Relaxed surfaces of Zr4AlN2 (Cmcm)

Miller indices refer to the conventional cell with roughly a = 3.4 Å, b = 11.3 Å, c = 11.8 Å. A slab's termination, or an adsorbate's site, needn't be the most stable one. Unless it was free, the lattice is the bulk crystal's, which may come from another functional.

A (012) slab (8 Al, 16 N and 32 Zr atoms), relaxed in r2SCAN:
56
Lattice="3.3727 0 0 0 25.3562 0 0 0 25.429" pbc="T T F"
N 0 1.293 7.877
Al 0 20.221 8.099
Zr 0 24.718 8.347
Zr 1.686 7.695 8.528
Zr 1.686 12.013 8.611
Zr 1.686 2.143 8.81
N 0 13.392 8.764
Zr 0 5.152 8.863
N 0 16.572 8.969
Zr 1.686 18.078 9.035
Zr 1.686 14.994 9.154
Al 0 9.771 9.322
Zr 1.686 22.075 9.345
N 0 3.268 10.15
N 1.686 6.232 10.051
Al 1.686 25.114 10.603
Zr 0 12.811 11.083
Zr 1.686 4.327 11.178
Zr 0 16.842 11.228
N 1.686 18.34 11.302
Zr 0 7.266 11.403
Zr 0 19.987 11.4
Zr 1.686 10.206 11.549
N 1.686 21.615 11.501
Zr 0 23.154 11.702
Zr 0 1.686 11.824
Al 1.686 14.749 12.063
N 1.686 8.297 12.732
N 0 11.265 12.697
Al 0 4.814 13.366
Zr 1.686 17.877 13.605
Zr 1.686 21.765 13.727
Zr 0 9.356 13.88
N 0 23.304 13.928
Zr 1.686 12.297 14.026
Zr 1.686 24.932 14.029
N 0 1.223 14.127
Zr 1.686 2.72 14.201
Zr 1.686 6.752 14.346
Zr 0 15.236 14.251
Al 0 19.805 14.826
N 1.686 16.294 15.279
N 0 13.331 15.378
Al 1.686 9.791 16.107
Zr 0 22.843 16.084
Zr 0 4.569 16.275
Zr 0 1.485 16.394
N 1.686 2.99 16.46
Zr 1.686 14.41 16.566
Zr 0 17.419 16.618
N 1.686 6.171 16.665
Zr 0 7.549 16.818
Zr 0 11.868 16.901
Zr 1.686 20.2 17.082
Al 1.686 24.698 17.33
N 1.686 18.27 17.552

A (045) slab (12 Al, 24 N and 48 Zr atoms), relaxed in r2SCAN with the first 33 atoms held:
84
Lattice="3.3727 0 0 1.6863 36.5769 0 0 0 26.877" pbc="T T F"
Zr 3.373 15.555 11.38
Zr 1.686 18.197 11.356
N 3.373 30.707 11.645
N 3.373 1.28 11.845
Al 3.373 34.348 11.8
Zr 1.686 9.936 12.091
Zr 3.373 21.038 12.137
Zr 1.686 32.139 12.184
N 1.686 4.219 12.43
Al 3.373 7.727 12.475
N 3.373 11.368 12.63
Zr 1.686 23.878 12.919
Zr 3.373 26.52 12.894
Zr 1.686 12.975 13.037
Zr 1.686 2.071 13.155
Zr 1.686 36.006 13.179
N 3.373 14.581 13.443
Al 3.373 18.222 13.598
N 1.686 21.73 13.643
Zr 3.373 4.912 13.936
Zr 3.373 30.387 13.889
Zr 1.686 16.013 13.982
N 3.373 24.669 14.228
Al 1.686 28.178 14.273
N 1.686 31.819 14.428
Zr 1.686 7.752 14.717
Zr 3.373 10.394 14.693
Zr 3.373 33.425 14.835
Zr 1.686 19.88 14.977
Zr 3.373 22.522 14.953
N 1.686 35.032 15.241
Al 3.373 2.096 15.396
N 1.686 5.604 15.441
Zr 3.374 35.513 7.538
Zr 3.373 1.491 7.616
Zr 3.373 5.746 8.548
N 3.375 33.524 8.465
Al 1.687 3.401 8.792
Zr 1.687 16.729 8.814
N 1.688 36.348 8.833
N 1.687 7.072 8.968
Zr 3.373 19.5 9.224
Zr 1.686 22.077 9.423
Zr 3.374 31.649 9.575
Zr 1.687 34.25 9.601
Zr 3.372 8.559 9.692
N 1.687 10.141 9.845
Al 1.686 13.888 9.793
N 3.373 17.392 10.075
Zr 3.373 11.593 10.271
Zr 1.687 26.273 10.313
Zr 1.687 0.538 10.36
N 1.687 20.32 10.607
Al 3.373 23.942 10.642
N 3.373 27.584 10.747
Zr 3.373 3.41 11.075
Zr 1.687 6.041 11.123
Zr 1.686 29.086 11.396
Zr 1.686 25.346 15.714
Zr 3.373 36.463 15.719
Zr 3.373 14.357 15.793
N 3.373 8.543 16.024
N 1.686 15.802 16.232
Al 1.687 12.068 16.271
Zr 3.374 17.373 16.393
Zr 3.373 28.175 16.479
Zr 1.686 30.815 16.555
Zr 1.686 3.787 16.721
Zr 3.373 6.415 16.854
N 1.687 18.853 17.122
Al 1.686 22.501 17.227
Zr 1.686 9.163 17.26
N 3.372 26.109 17.27
Zr 3.372 20.18 17.543
N 1.686 28.834 17.606
Zr 1.686 34.832 17.558
Al 3.373 32.599 17.917
N 3.372 36.3 17.991
Zr 3.373 1.281 18.159
Zr 3.372 24.352 18.456
Zr 1.686 26.917 18.574
N 1.686 2.781 18.858
Al 1.686 6.476 19.188
Zr 3.372 4.118 19.299

A (132) slab (10 Al, 20 N and 40 Zr atoms), relaxed in r2SCAN:
70
Lattice="7.5651 0 0 -3.0544 12.7233 0 0 0 26.1705" pbc="T T F"
Zr 1.996 8.912 7.626
Al 4.067 0.555 7.902
Zr 1.354 0.773 8.047
N 0.014 9.307 8.175
N 0.85 2.76 8.398
Zr -0.046 4.71 8.53
Zr 6.196 2.16 8.601
N 5.343 4.192 8.627
Al 2.178 6.377 8.643
Zr 3.094 3.435 8.734
Zr -2.215 9.695 8.724
N 2.915 10.206 8.951
Zr 4.854 6.29 9.101
Zr 0.759 10.765 9.539
Zr 0 7.794 9.763
Zr 3.409 12.181 9.926
N 5.31 8.19 10.265
Al -1.503 12.086 10.386
Zr 3.869 1.049 10.74
N 6.1 1.66 10.745
Zr 0.768 2.423 10.845
Zr 3.029 8.755 10.793
N 3.045 3.182 10.889
Zr 5.258 3.744 10.907
Al -0.107 5.412 11.198
Zr 2.617 5.407 11.279
N 0.809 9.324 11.277
Zr -1.357 9.644 11.783
Zr 5.246 6.852 12.138
Zr 1.268 11.213 12.53
Al 3.987 11.153 12.503
N 3.024 7.241 12.559
N 3.871 0.669 13.009
Zr 1.678 0.072 13.111
Zr 6.109 1.419 13.085
Zr 2.975 2.767 13.06
Zr 0.799 7.781 13.085
N 0.781 2.17 13.161
Zr 0.33 4.349 13.64
N -1.426 8.321 13.611
Al 5.176 4.409 13.668
Zr 3.917 8.71 14.033
Zr 2.955 5.918 14.388
N 0.789 6.239 14.893
Zr -1.019 10.155 14.891
Al 1.705 10.151 14.972
Zr 3.884 0.416 15.325
Zr 3.905 11.818 15.263
N -1.447 12.381 15.282
N 6.117 1.179 15.425
Zr 0.783 1.79 15.431
Zr -1.431 6.807 15.377
Al 3.101 3.476 15.785
N 3.853 7.372 15.906
Zr 5.754 3.381 16.245
Zr 1.598 7.768 16.408
Zr 0.839 4.797 16.631
Zr 4.309 9.273 17.069
N 6.248 5.356 17.22
Zr 3.813 5.867 17.447
Zr -1.496 12.127 17.437
Al -0.58 9.186 17.528
N 3.82 11.37 17.543
Zr 6.021 0.679 17.57
Zr 1.644 10.852 17.641
N 3.803 0.079 17.773
N 1.584 6.255 17.995
Zr 3.299 2.066 18.124
Al 0.586 2.283 18.269
Zr -0.398 6.651 18.544

A (133) slab (10 Al, 20 N and 40 Zr atoms), relaxed in r2SCAN with the first 28 atoms held:
70
Lattice="7.5651 0 0 -0.799 13.9041 0 0 0 26.1376" pbc="T T F"
N -0.016 8.013 11.111
Al 2.139 5.107 11.546
Zr 4.87 5.005 11.704
Zr 5.31 8.477 11.711
Zr 5.749 11.949 11.718
Al 0.915 11.847 11.876
N 3.07 8.941 12.311
N 6.125 0.108 12.592
Zr 3.123 13.436 12.562
Zr -0.069 6.391 12.707
Zr 0.799 0.847 12.765
Zr 0.868 9.207 12.823
N 3.039 1.585 12.939
Zr 5.241 2.162 12.968
N 5.294 6.657 13.22
Al -0.116 3.751 13.655
Zr 2.615 3.649 13.813
Zr 3.054 7.12 13.82
Zr 3.494 10.592 13.827
Al 6.225 10.49 13.985
N 0.815 7.584 14.42
Zr 0.868 12.079 14.671
N 3.07 12.656 14.701
Zr 5.241 5.034 14.816
Zr 6.177 7.85 14.932
Zr 5.31 13.394 14.874
N 0.783 0.228 15.047
Zr 2.986 0.805 15.077
Al 6.183 0.735 7.553
Zr 3.479 1.031 7.646
Zr 0.785 2.26 8.427
N 3.041 2.914 8.352
Zr 4.277 9.061 8.582
Zr 5.436 11.878 8.673
Zr 5.308 3.537 8.797
N -0.005 4.316 8.766
Zr 2.156 4.809 8.795
N 2.266 9.379 9.236
Al 4.392 6.41 9.275
Zr 7.081 6.322 9.637
Zr 0.43 13.401 9.589
Al 3.16 13.217 9.698
Zr 0.093 9.811 9.751
N 5.29 10.271 10.165
Zr 6.143 0.869 10.436
N 0.795 1.46 10.513
Zr 2.23 7.696 10.568
Zr 3.024 2.219 10.731
Zr 3.117 10.605 10.753
N 5.293 2.929 10.873
Zr -0.043 3.5 10.925
N 3.089 5.335 15.488
Zr 0.814 5.708 15.791
Al 5.152 2.417 15.857
Zr 1.262 9.237 15.926
Zr 0.362 2.259 16.028
Al 3.959 9.208 16.183
N 6.17 6.158 16.498
Zr 6.187 10.74 16.762
N 0.775 11.245 16.797
Zr 3.043 12.036 16.772
Zr 4.114 6.585 17.095
Zr -0.05 13.307 17.114
Zr 2.924 3.77 17.177
N 0.796 4.083 17.225
N 5.299 12.641 17.206
Zr 6.207 4.407 17.687
Zr 5.651 0.635 17.916
Al 2.948 0.888 17.953
N 4.218 4.98 18.298

A (152) slab (12 Al, 24 N and 48 Zr atoms), relaxed in r2SCAN with the first 32 atoms held:
84
Lattice="10.1356 0 0 -4.5243 12.2777 0 0 0 25.361" pbc="T T F"
N 4.01 2.128 10.731
Zr 4.611 10.187 11.065
Zr 6.243 2.715 11.242
Al 5.56 5.811 11.158
Zr -1.087 8.854 11.242
N -3.32 9.628 11.167
N 1.146 8.079 11.318
Al 2.402 11.896 11.326
Zr 3.351 7.521 11.419
N 8.476 3.302 11.754
Zr -1.976 5.55 11.975
Zr 9.135 1.162 12.106
Zr 0.545 3.697 12.161
Zr -3.003 11.587 12.292
N 1.205 1.558 12.513
Zr 1.805 9.616 12.848
Al 2.754 5.241 12.941
N 4.01 9.058 12.949
Zr 3.437 2.144 13.025
Zr 6.243 8.283 13.025
N -1.66 7.509 13.1
Al -0.404 11.326 13.109
Zr 0.545 6.95 13.202
N 5.67 2.731 13.536
Zr 5.354 4.979 13.758
Zr 6.329 0.591 13.889
Zr 7.875 3.127 13.943
Zr 4.327 11.017 14.074
N 8.534 0.987 14.296
Zr -1.001 9.046 14.63
Al -0.052 4.67 14.723
N 1.205 8.487 14.732
Al 0.791 6.907 7.477
Al 2.227 0.85 7.619
Zr 0.228 11.303 7.559
Zr -1.448 8.752 7.799
N 2.281 10.868 7.841
Zr 1.869 3.97 7.941
N 6.621 9.305 7.966
Zr 4.41 10.056 7.981
N 3.931 4.407 8.188
Zr 4.523 2.218 8.536
Zr 3.46 6.647 8.49
Zr 6.057 4.749 8.668
Zr 7.115 0.522 8.781
N 6.73 2.732 8.928
Al 9.816 0.371 9.1
Al -1.69 6.253 9.056
N -0.536 10.178 9.308
Zr -2.726 10.835 9.301
N 3.919 8.618 9.488
Zr 1.676 9.399 9.473
Zr -1.205 3.308 9.624
Zr 6.197 8.04 9.595
N 1.118 3.86 9.988
Zr 0.872 6.132 10.195
Zr 1.791 1.73 10.333
Zr 3.391 4.243 10.456
Zr -0.186 12.156 10.534
Zr 0.684 1.52 14.767
Zr 3.474 7.752 14.787
Al -3.191 10.728 14.855
N 5.659 6.916 14.97
Zr -2.264 6.352 15.081
N 2.9 2.138 15.318
Zr 2.478 4.353 15.569
Zr 3.571 0.001 15.697
Zr 5.081 2.575 15.745
Zr 1.506 10.478 15.879
N 5.769 0.448 16.026
Zr 8.02 0.944 16.385
N 2.846 6.349 16.414
Zr 0.833 7.141 16.353
Zr 6.414 8.487 16.413
N -1.542 8.042 16.506
Al 7.26 3.988 16.737
Zr 4.837 5.822 16.742
Al 4.055 9.976 16.873
N 0.092 1.431 17.128
Zr -0.23 3.486 17.233
Zr 2.284 1.864 17.449
Zr -3.864 11.644 17.361
Zr -1.186 9.898 17.587
N -1.831 11.98 17.747

A (116) slab (14 Al, 28 N and 56 Zr atoms), relaxed in r2SCAN with the first 34 atoms held:
98
Lattice="5.8721 0 0 -0.0608 22.6374 0 0 0 26.7355" pbc="T T F"
Zr 4.992 14.688 11.221
N 0.948 3.92 11.473
Zr 3.055 7.391 11.634
Al 2.695 21.938 11.681
Al 2.148 10.014 12.046
Zr 1.849 1.923 12.093
N 3.955 5.394 12.253
Zr 5.723 17.263 12.506
Zr 5.47 9.161 12.561
Zr 4.904 3.274 12.698
N 0.02 13.208 12.698
Zr 1.937 14.592 12.698
N 3.854 15.977 12.697
Zr 4.276 20.024 12.835
Zr 4.023 11.922 12.889
N 5.852 1.154 13.142
Zr 2.086 4.625 13.302
Al 1.726 19.171 13.35
Al 1.179 7.247 13.715
Zr 0.819 21.794 13.762
N 2.987 2.627 13.922
Zr 4.501 6.394 14.229
Zr 4.754 14.497 14.175
Zr 3.935 0.508 14.367
N 4.924 10.442 14.367
Zr 0.969 11.826 14.367
N 2.885 13.211 14.366
Zr 3.308 17.258 14.504
Zr 3.055 9.155 14.558
N 4.822 21.025 14.811
Zr 1.118 1.859 14.971
Al 0.758 16.405 15.018
Al 0.211 4.481 15.384
Zr 5.723 19.028 15.431
Zr 2.357 2.694 7.388
N 0.751 1.521 7.85
Zr 4.804 0.252 8.046
Al 4.374 4.824 7.959
Zr 1.271 5.653 8.021
Zr 1.277 20.059 7.964
N 2.922 21.325 7.959
Zr 2.025 11.361 8.083
Zr 5.092 12.798 8.281
N 2.714 9.389 8.353
Al 4.114 15.53 8.586
Zr 3.702 7.512 8.698
N 0.127 10.906 8.969
Zr 1.826 0.131 9.115
Zr 1.493 14.682 9.258
N 5.808 21.45 9.264
N 2.009 18.77 9.383
Zr 0.281 3.054 9.49
Zr 0.151 17.478 9.543
Zr 3.904 20.139 9.504
Zr 0.97 8.827 9.559
N 1.917 6.691 9.824
Al 3.636 2.057 9.887
Zr 4.103 10.196 9.914
Al 3.185 12.804 10.309
Zr 2.824 4.675 10.411
N 4.863 8.113 10.546
Zr 0.623 11.978 10.946
Zr 0.779 20.055 10.87
N 0.988 15.995 10.989
Zr 2.915 17.373 11.016
N 4.855 18.679 11.016
Zr -0.006 6.059 11.082
Zr 5.287 0.175 11.19
N 1.967 22.483 15.544
Zr 3.773 11.719 15.847
Zr 3.632 3.497 15.918
Zr 2.901 20.354 15.944
Zr 5.811 9.079 16.013
N 1.9 10.42 16.038
N 3.917 7.723 16.107
Zr 2.278 14.465 16.12
Zr 2.083 6.369 16.245
N 3.906 18.258 16.533
Zr 0.072 21.749 16.621
Al 5.585 13.58 16.788
Zr 4.793 16.245 17.223
N 0.989 19.743 17.233
Zr 2.645 0.727 17.443
Zr 4.999 6.293 17.351
N 0.907 7.689 17.447
Al 5.342 1.689 17.455
N 3.122 4.966 17.52
Zr 2.613 8.977 17.546
Zr 1.888 17.522 17.624
Zr 1.386 11.681 17.803
Zr 1.491 3.823 17.953
N 2.898 15.542 17.98
Zr 4.96 19.066 18.339
Al 4.531 10.977 18.489
N 0.032 17.291 18.614
Zr 3.562 13.764 18.739
Zr 1.729 20.739 18.939
Al 4.394 21.84 18.985

A (150) slab (12 Al, 24 N and 48 Zr atoms), relaxed in r2SCAN with the first 32 atoms held:
84
Lattice="10.1356 0 0 0 11.6932 0 0 0 26.5621" pbc="T T F"
Zr 8.159 8.77 11.243
Zr 6.243 0 11.409
Zr 6.243 5.847 11.409
Zr 4.327 2.923 11.575
N 8.476 6.561 11.718
N 8.476 10.979 11.718
Zr 0.545 7.062 11.984
Zr 0.545 10.478 11.984
Al 2.754 8.77 12.257
Al 6.926 2.923 12.434
Zr 9.135 1.216 12.706
Zr 9.135 4.631 12.706
N 1.205 0.715 12.973
N 1.205 5.132 12.973
Zr 5.354 8.77 13.115
Zr 3.437 0 13.281
Zr 3.437 5.847 13.281
Zr 1.521 2.923 13.447
N 5.67 6.561 13.589
N 5.67 10.979 13.589
Zr 7.875 7.062 13.856
Zr 7.875 10.478 13.856
Al 10.084 8.77 14.129
Al 4.12 2.923 14.305
Zr 6.329 1.216 14.578
Zr 6.329 4.631 14.578
N 8.534 0.715 14.845
N 8.534 5.132 14.845
Zr 2.548 8.77 14.987
Zr 0.632 0 15.153
Zr 0.632 5.847 15.153
Zr 8.851 2.923 15.319
Zr 3.552 8.77 7.704
Zr 1.89 6.007 7.938
Zr 1.89 11.533 7.938
N 3.953 6.534 7.992
N 3.953 11.006 7.992
Zr 6.095 6.996 8.312
Al 8.341 8.77 8.316
Zr 6.095 10.544 8.312
Al 2.135 2.923 8.483
Zr 4.54 1.264 9.009
Zr 4.54 4.583 9.009
N 6.754 0.721 9.168
N 6.754 5.125 9.168
Zr 0.869 8.77 9.333
Zr 7.075 2.923 9.662
Zr 8.916 5.912 9.678
Zr 8.916 11.628 9.678
N 1.111 6.548 9.866
N 1.111 10.992 9.866
Al 9.785 2.923 10.017
Zr 3.379 7.038 10.224
Zr 3.379 10.501 10.224
Al 5.549 8.77 10.354
Zr 1.775 1.262 10.841
Zr 1.775 4.585 10.841
N 3.999 0.754 11.127
N 3.999 5.093 11.127
N 2.858 6.566 15.507
N 2.858 10.974 15.507
Zr 5.077 7.034 15.749
Zr 5.077 10.506 15.749
Al 1.376 2.923 16.144
Zr 3.58 1.205 16.497
Zr 3.58 4.642 16.497
Al 7.179 8.77 16.467
N 5.784 0.765 16.644
N 5.784 5.082 16.644
Zr 7.999 0.059 16.855
Zr 7.999 5.788 16.855
Zr 9.901 8.77 16.887
Zr 6.025 2.923 17.188
N 0.074 6.586 17.378
N 0.074 10.953 17.378
Zr 2.273 7.031 17.619
Zr 2.273 10.509 17.619
Al 4.549 8.77 17.888
Zr 0.547 1.232 18.178
Zr 0.547 4.615 18.178
Al 8.501 2.923 18.284
N 2.588 0.868 18.466
N 2.588 4.978 18.466
Zr 3.052 2.923 18.953
